Relaxed surfaces of Ti2GeSi3 (C2)

Miller indices refer to the conventional cell with roughly a = 4.8 Å, b = 8.3 Å, c = 4.9 Å, beta = 119.3°. A slab's termination, or an adsorbate's site, needn't be the most stable one. Unless it was free, the lattice is the bulk crystal's, which may come from another functional.

A (13-1) slab (4 Ge, 12 Si and 8 Ti atoms), relaxed in r2SCAN with the first 12 atoms held:
24
Lattice="4.9236 0 0 1.36 7.5767 0 0 0 22.2629" pbc="T T F"
Ge 3.736 2.516 9.67
Si 2.548 5.07 9.715
Ti 1.36 7.575 9.683
Si 5.01 5.41 10.23
Si 2.462 0.385 10.27
Ti 1.274 2.912 10.272
Si 4.924 1.548 12.035
Ti 3.736 4.052 12.004
Ge 2.548 6.569 11.991
Si 2.462 1.887 12.55
Si 1.274 4.438 12.59
Ti 5.01 6.966 12.593
Ge 1.402 6.14 7.245
Si 3.756 1.05 7.452
Ti 2.534 3.545 7.452
Si 1.312 1.334 7.963
Si 5.028 4.056 8
Ti 3.835 6.434 8.023
Ti 1.184 0.54 14.268
Ge 4.937 2.965 14.414
Si 3.705 5.669 14.356
Ti 2.487 3.438 14.794
Si 1.259 5.939 14.81
Si 3.61 0.812 14.865

A (13-1) slab (4 Ge, 12 Si and 8 Ti atoms), relaxed in r2SCAN with the first 12 atoms held:
24
Lattice="4.9236 0 0 1.36 7.5767 0 0 0 22.2629" pbc="T T F"
Ge 1.402 6.14 5.995
Si 3.756 1.05 6.202
Ti 2.534 3.545 6.202
Si 1.312 1.334 6.713
Si 5.028 4.056 6.75
Ti 3.835 6.434 6.773
Ge 3.736 2.516 8.42
Ti 1.36 7.575 8.433
Si 2.548 5.07 8.465
Si 2.462 0.385 9.02
Ti 1.274 2.912 9.022
Si 5.01 5.41 8.98
Si 4.958 1.591 10.85
Ge 2.549 6.586 10.769
Ti 3.742 4.102 10.857
Si 2.52 1.89 11.313
Ti 5.014 6.975 11.315
Si 1.274 4.479 11.416
Ti 1.202 0.579 13.037
Ge 4.959 2.972 13.204
Si 3.721 5.741 13.175
Si 3.627 0.764 13.636
Ti 2.516 3.462 13.563
Si 1.262 5.99 13.591

A (13-1) slab (4 Ge, 12 Si and 8 Ti atoms), relaxed in r2SCAN with the first 12 atoms held:
24
Lattice="4.9236 0 0 1.36 7.5767 0 0 0 22.2629" pbc="T T F"
Si 3.61 0.812 6.148
Ti 2.487 3.438 6.219
Si 1.259 5.939 6.203
Ge 4.937 2.965 6.599
Ti 1.184 0.54 6.745
Si 3.705 5.669 6.657
Si 1.274 4.438 8.423
Ti 5.01 6.966 8.42
Si 2.462 1.887 8.463
Si 4.924 1.548 8.978
Ti 3.736 4.052 9.009
Ge 2.548 6.569 9.022
Si 2.466 0.369 10.767
Ti 1.273 2.884 10.792
Si 4.974 5.392 10.83
Si 2.474 5.074 11.344
Ge 3.737 2.476 11.404
Ti 1.367 7.562 11.363
Si 5.015 4.047 13.046
Ti 3.82 6.414 13.017
Si 1.31 1.311 13.098
Si 3.75 1.021 13.608
Ti 2.519 3.532 13.591
Ge 1.39 6.132 13.81

A (13-1) slab with H added as an adsorbate (8 Ge, 1 H, 24 Si and 16 Ti atoms), relaxed in r2SCAN with the first 24 atoms held:
49
Lattice="-3.5636 7.5767 0 -6.2836 -7.5767 0 0 0 22.2629" pbc="T T F"
Ge -4.882 -1.436 5.995
Ge -3.522 6.14 5.995
Ti -3.75 -4.032 6.202
Si -6.091 1.05 6.202
Si -1.168 1.05 6.202
Ti -2.39 3.545 6.202
Si -8.535 1.334 6.713
Si -3.612 1.334 6.713
Si -6.179 -3.521 6.75
Ti -7.372 -1.143 6.773
Ti -2.449 -1.143 6.773
Si -4.819 4.056 6.75
Ti -4.924 -0.002 8.433
Ge -6.111 2.516 8.42
Ge -1.188 2.516 8.42
Ti -3.564 7.575 8.433
Si -8.659 -2.506 8.465
Si -3.736 -2.506 8.465
Ti -5.01 -4.665 9.022
Si -6.198 -2.167 8.98
Si -7.385 0.385 9.02
Si -2.462 0.385 9.02
Ti -3.65 2.912 9.022
Si -4.838 5.41 8.98
Si -6.264 -5.995 10.836
Ge -8.642 -0.983 10.774
Ge -3.738 -0.983 10.77
Si -4.89 1.601 10.847
Ti -6.098 4.113 10.836
Ti -7.479 -3.484 10.87
Ti -1.264 -0.599 11.306
Si -7.356 1.912 11.276
Si -2.424 1.88 11.34
Si -5.007 -3.119 11.355
Ti -6.188 -0.562 11.431
Si -3.647 4.49 11.395
Ti -8.653 0.581 13.04
Ti -3.785 0.555 13.064
Ge -6.272 -4.628 13.209
Si -7.522 -1.848 13.21
Si -2.527 -1.807 13.2
Ge -4.885 3.07 13.212
Ti -3.788 -4.112 13.516
Si -4.968 -1.788 13.456
Si -6.252 1.02 13.601
Ti -2.413 3.473 13.581
Si -3.666 6.005 13.621
Si -1.34 0.729 13.652
H -5.085 0.479 14.587

A (13-1) slab with H added as an adsorbate (8 Ge, 1 H, 24 Si and 16 Ti atoms), relaxed in r2SCAN with the first 24 atoms held:
49
Lattice="-3.5636 7.5767 0 -6.2836 -7.5767 0 0 0 22.2629" pbc="T T F"
Si -6.237 0.812 6.148
Si -1.313 0.812 6.148
Ti -3.796 -4.138 6.219
Si -5.025 -1.638 6.203
Ti -2.436 3.438 6.219
Si -3.665 5.939 6.203
Ge -6.27 -4.611 6.599
Ge -4.91 2.965 6.599
Si -7.502 -1.907 6.657
Si -2.579 -1.907 6.657
Ti -8.663 0.54 6.745
Ti -3.74 0.54 6.745
Si -5.01 -3.138 8.423
Ti -6.198 -0.611 8.42
Ti -1.274 -0.611 8.42
Si -3.65 4.438 8.423
Si -7.385 1.887 8.463
Si -2.462 1.887 8.463
Si -6.284 -6.029 8.978
Ti -7.471 -3.524 9.009
Ge -8.659 -1.007 9.022
Ge -3.736 -1.007 9.022
Si -4.924 1.548 8.978
Ti -6.111 4.052 9.009
Ti -5.002 -4.685 10.803
Si -6.232 -2.18 10.831
Si -2.452 0.335 10.807
Si -7.39 0.373 10.759
Ti -3.631 2.854 10.765
Si -4.878 5.397 10.823
Si -3.8 -2.475 11.335
Ti -4.936 0 11.326
Ti -9.826 -0.03 11.406
Ge -6.104 2.483 11.368
Ge -1.168 2.454 11.427
Si -2.456 5.049 11.367
Si -6.176 -3.521 13.048
Ti -7.403 -1.136 12.997
Si -4.744 3.967 12.955
Ti -2.482 -1.276 13.149
Si -8.53 1.346 13.129
Si -3.626 1.267 13.121
Ti -3.702 -3.937 13.575
Si -1.191 0.991 13.627
Si -6.111 1.051 13.602
Ti -2.378 3.484 13.612
Ge -4.972 -1.306 13.829
Ge -3.504 6.056 13.825
H -2.646 -2.655 14.436

A (13-1) slab with H added as an adsorbate (8 Ge, 1 H, 24 Si and 16 Ti atoms), relaxed in r2SCAN with the first 24 atoms held:
49
Lattice="-3.5636 7.5767 0 -6.2836 -7.5767 0 0 0 22.2629" pbc="T T F"
Si -6.237 0.812 6.148
Si -1.313 0.812 6.148
Ti -3.796 -4.138 6.219
Si -5.025 -1.638 6.203
Ti -2.436 3.438 6.219
Si -3.665 5.939 6.203
Ge -6.27 -4.611 6.599
Ge -4.91 2.965 6.599
Si -7.502 -1.907 6.657
Si -2.579 -1.907 6.657
Ti -8.663 0.54 6.745
Ti -3.74 0.54 6.745
Si -5.01 -3.138 8.423
Ti -6.198 -0.611 8.42
Ti -1.274 -0.611 8.42
Si -3.65 4.438 8.423
Si -7.385 1.887 8.463
Si -2.462 1.887 8.463
Si -6.284 -6.029 8.978
Ti -7.471 -3.524 9.009
Ge -8.659 -1.007 9.022
Ge -3.736 -1.007 9.022
Si -4.924 1.548 8.978
Ti -6.111 4.052 9.009
Ti -4.997 -4.707 10.811
Si -6.222 -2.198 10.83
Si -7.374 0.367 10.766
Si -2.464 0.362 10.767
Ti -3.643 2.896 10.76
Si -4.873 5.396 10.828
Si -3.803 -2.495 11.348
Si -2.441 5.058 11.33
Ge -6.088 2.498 11.39
Ge -1.187 2.462 11.38
Ti -3.553 7.553 11.378
Ti -4.922 -0.024 11.475
Ti -7.41 -1.202 12.988
Ti -2.457 -1.143 13.035
Si -3.58 1.393 13.042
Si -6.205 -3.595 13.053
Si -4.841 3.992 13.103
Si -8.539 1.29 13.166
Ti -3.773 -4.029 13.563
Si -1.155 1.029 13.617
Ti -2.4 3.549 13.588
Si -6.164 1.034 13.683
Ge -4.876 -1.601 13.769
Ge -3.544 6.122 13.806
H -5.885 1.013 15.16

A (13-1) slab with CO added as an adsorbate (1 C, 8 Ge, 1 O, 24 Si and 16 Ti atoms), relaxed in r2SCAN with the first 24 atoms held:
50
Lattice="-3.5636 7.5767 0 -6.2836 -7.5767 0 0 0 22.2629" pbc="T T F"
Ge -4.882 -1.436 5.995
Ge -3.522 6.14 5.995
Ti -3.75 -4.032 6.202
Si -6.091 1.05 6.202
Si -1.168 1.05 6.202
Ti -2.39 3.545 6.202
Si -8.535 1.334 6.713
Si -3.612 1.334 6.713
Si -6.179 -3.521 6.75
Ti -7.372 -1.143 6.773
Ti -2.449 -1.143 6.773
Si -4.819 4.056 6.75
Ti -4.924 -0.002 8.433
Ge -6.111 2.516 8.42
Ge -1.188 2.516 8.42
Ti -3.564 7.575 8.433
Si -8.659 -2.506 8.465
Si -3.736 -2.506 8.465
Ti -5.01 -4.665 9.022
Si -6.198 -2.167 8.98
Si -7.385 0.385 9.02
Si -2.462 0.385 9.02
Ti -3.65 2.912 9.022
Si -4.838 5.41 8.98
Si -6.26 -5.985 10.841
Ti -7.479 -3.468 10.824
Ge -8.666 -0.994 10.782
Ge -3.729 -0.99 10.774
Ti -6.103 4.096 10.847
Si -4.902 1.596 10.867
Ti -6.193 -0.618 11.299
Ti -1.274 -0.6 11.332
Si -7.363 1.902 11.296
Si -2.413 1.895 11.331
Si -5.014 -3.11 11.369
Si -3.668 4.481 11.459
Ge -6.308 -4.532 13.093
Ti -8.595 0.615 13.135
Ti -3.729 0.559 13.054
Si -7.489 -1.87 13.163
Si -2.541 -1.829 13.177
Ge -4.93 2.943 13.186
Si -5.007 -1.668 13.559
Si -1.311 0.819 13.638
Ti -2.443 3.465 13.592
Si -3.661 5.95 13.613
Ti -3.834 -4.101 13.705
Si -6.166 0.523 13.671
C -7.848 1.541 14.708
O -7.491 2.49 15.449

A (13-1) slab with CO added as an adsorbate (1 C, 8 Ge, 1 O, 24 Si and 16 Ti atoms), relaxed in r2SCAN with the first 24 atoms held:
50
Lattice="-3.5636 7.5767 0 -6.2836 -7.5767 0 0 0 22.2629" pbc="T T F"
Si -6.237 0.812 6.148
Si -1.313 0.812 6.148
Ti -3.796 -4.138 6.219
Si -5.025 -1.638 6.203
Ti -2.436 3.438 6.219
Si -3.665 5.939 6.203
Ge -6.27 -4.611 6.599
Ge -4.91 2.965 6.599
Si -7.502 -1.907 6.657
Si -2.579 -1.907 6.657
Ti -8.663 0.54 6.745
Ti -3.74 0.54 6.745
Si -5.01 -3.138 8.423
Ti -6.198 -0.611 8.42
Ti -1.274 -0.611 8.42
Si -3.65 4.438 8.423
Si -7.385 1.887 8.463
Si -2.462 1.887 8.463
Si -6.284 -6.029 8.978
Ti -7.471 -3.524 9.009
Ge -8.659 -1.007 9.022
Ge -3.736 -1.007 9.022
Si -4.924 1.548 8.978
Ti -6.111 4.052 9.009
Ti -4.996 -4.701 10.758
Si -6.233 -2.18 10.822
Si -7.38 0.37 10.783
Si -2.468 0.374 10.762
Ti -3.649 2.898 10.77
Si -4.858 5.394 10.849
Ti -0.005 0.008 11.327
Si -3.802 -2.509 11.371
Ti -4.915 -0.02 11.403
Ge -6.088 2.475 11.437
Ge -1.185 2.481 11.354
Si -2.419 5.072 11.354
Si -6.106 -3.608 12.94
Ti -2.454 -1.127 13.02
Ti -7.411 -1.226 13.15
Si -8.544 1.319 13.093
Si -3.6 1.333 13.069
Si -4.786 4.056 13.077
Ti -3.717 -4.072 13.619
Si -6.099 1.073 13.631
Si -1.173 1.095 13.576
Ti -2.314 3.548 13.693
Ge -4.85 -1.553 13.803
Ge -3.594 6.357 13.822
C -7.835 -2.271 14.788
O -8.151 -3.21 15.523

A (13-1) slab with CO added as an adsorbate (1 C, 8 Ge, 1 O, 24 Si and 16 Ti atoms), relaxed in r2SCAN with the first 24 atoms held:
50
Lattice="-3.5636 7.5767 0 -6.2836 -7.5767 0 0 0 22.2629" pbc="T T F"
Si -6.237 0.812 6.148
Si -1.313 0.812 6.148
Ti -3.796 -4.138 6.219
Si -5.025 -1.638 6.203
Ti -2.436 3.438 6.219
Si -3.665 5.939 6.203
Ge -6.27 -4.611 6.599
Ge -4.91 2.965 6.599
Si -7.502 -1.907 6.657
Si -2.579 -1.907 6.657
Ti -8.663 0.54 6.745
Ti -3.74 0.54 6.745
Si -5.01 -3.138 8.423
Ti -6.198 -0.611 8.42
Ti -1.274 -0.611 8.42
Si -3.65 4.438 8.423
Si -7.385 1.887 8.463
Si -2.462 1.887 8.463
Si -6.284 -6.029 8.978
Ti -7.471 -3.524 9.009
Ge -8.659 -1.007 9.022
Ge -3.736 -1.007 9.022
Si -4.924 1.548 8.978
Ti -6.111 4.052 9.009
Ti -5.011 -4.706 10.804
Si -6.236 -2.185 10.828
Si -7.375 0.36 10.77
Si -2.451 0.369 10.769
Ti -3.649 2.881 10.789
Si -4.869 5.393 10.831
Si -2.442 5.072 11.347
Si -3.817 -2.502 11.35
Ti -9.838 -0.013 11.357
Ti -4.914 -0.015 11.352
Ge -6.104 2.467 11.41
Ge -1.185 2.482 11.412
Ti -7.379 -1.165 13.01
Ti -2.455 -1.16 13.019
Si -4.811 4.061 13.027
Si -6.196 -3.516 13.094
Si -8.524 1.286 13.131
Si -3.6 1.307 13.094
Ti -3.77 -4.062 13.631
Si -6.079 0.983 13.62
Si -1.165 1.016 13.629
Ti -2.403 3.543 13.614
Ge -4.894 -1.431 13.823
Ge -3.523 6.166 13.822
C -4.876 -4.452 15.34
O -5.455 -4.638 16.317

A (130) slab (4 Ge, 12 Si and 8 Ti atoms), relaxed in r2SCAN with the first 12 atoms held:
24
Lattice="4.9281 0 0 -1.3543 7.5719 0 0 0 22.304" pbc="T T F"
Ti 2.464 1.151 9.712
Si 3.655 3.647 9.67
Si -0.082 6.197 9.709
Si 0 1.549 10.315
Ti 1.191 4.052 10.283
Ge 2.383 6.567 10.27
Si 1.273 0.129 11.989
Si 2.464 2.679 12.029
Ti 3.655 5.204 12.032
Ti 3.737 0.533 12.603
Ge 0 3.048 12.59
Si 1.191 5.602 12.634
Si 1.111 7.207 7.433
Si 3.657 2.136 7.479
Ti -0.052 4.718 7.481
Ge 1.201 2.492 7.883
Si 2.402 5.164 7.979
Ti -1.336 7.556 8.019
Ti 1.297 1.677 14.279
Si 2.462 4.095 14.298
Si -1.176 6.759 14.254
Ti -0.013 4.56 14.845
Si 3.778 2.064 14.877
Ge 1.275 7.094 15.033
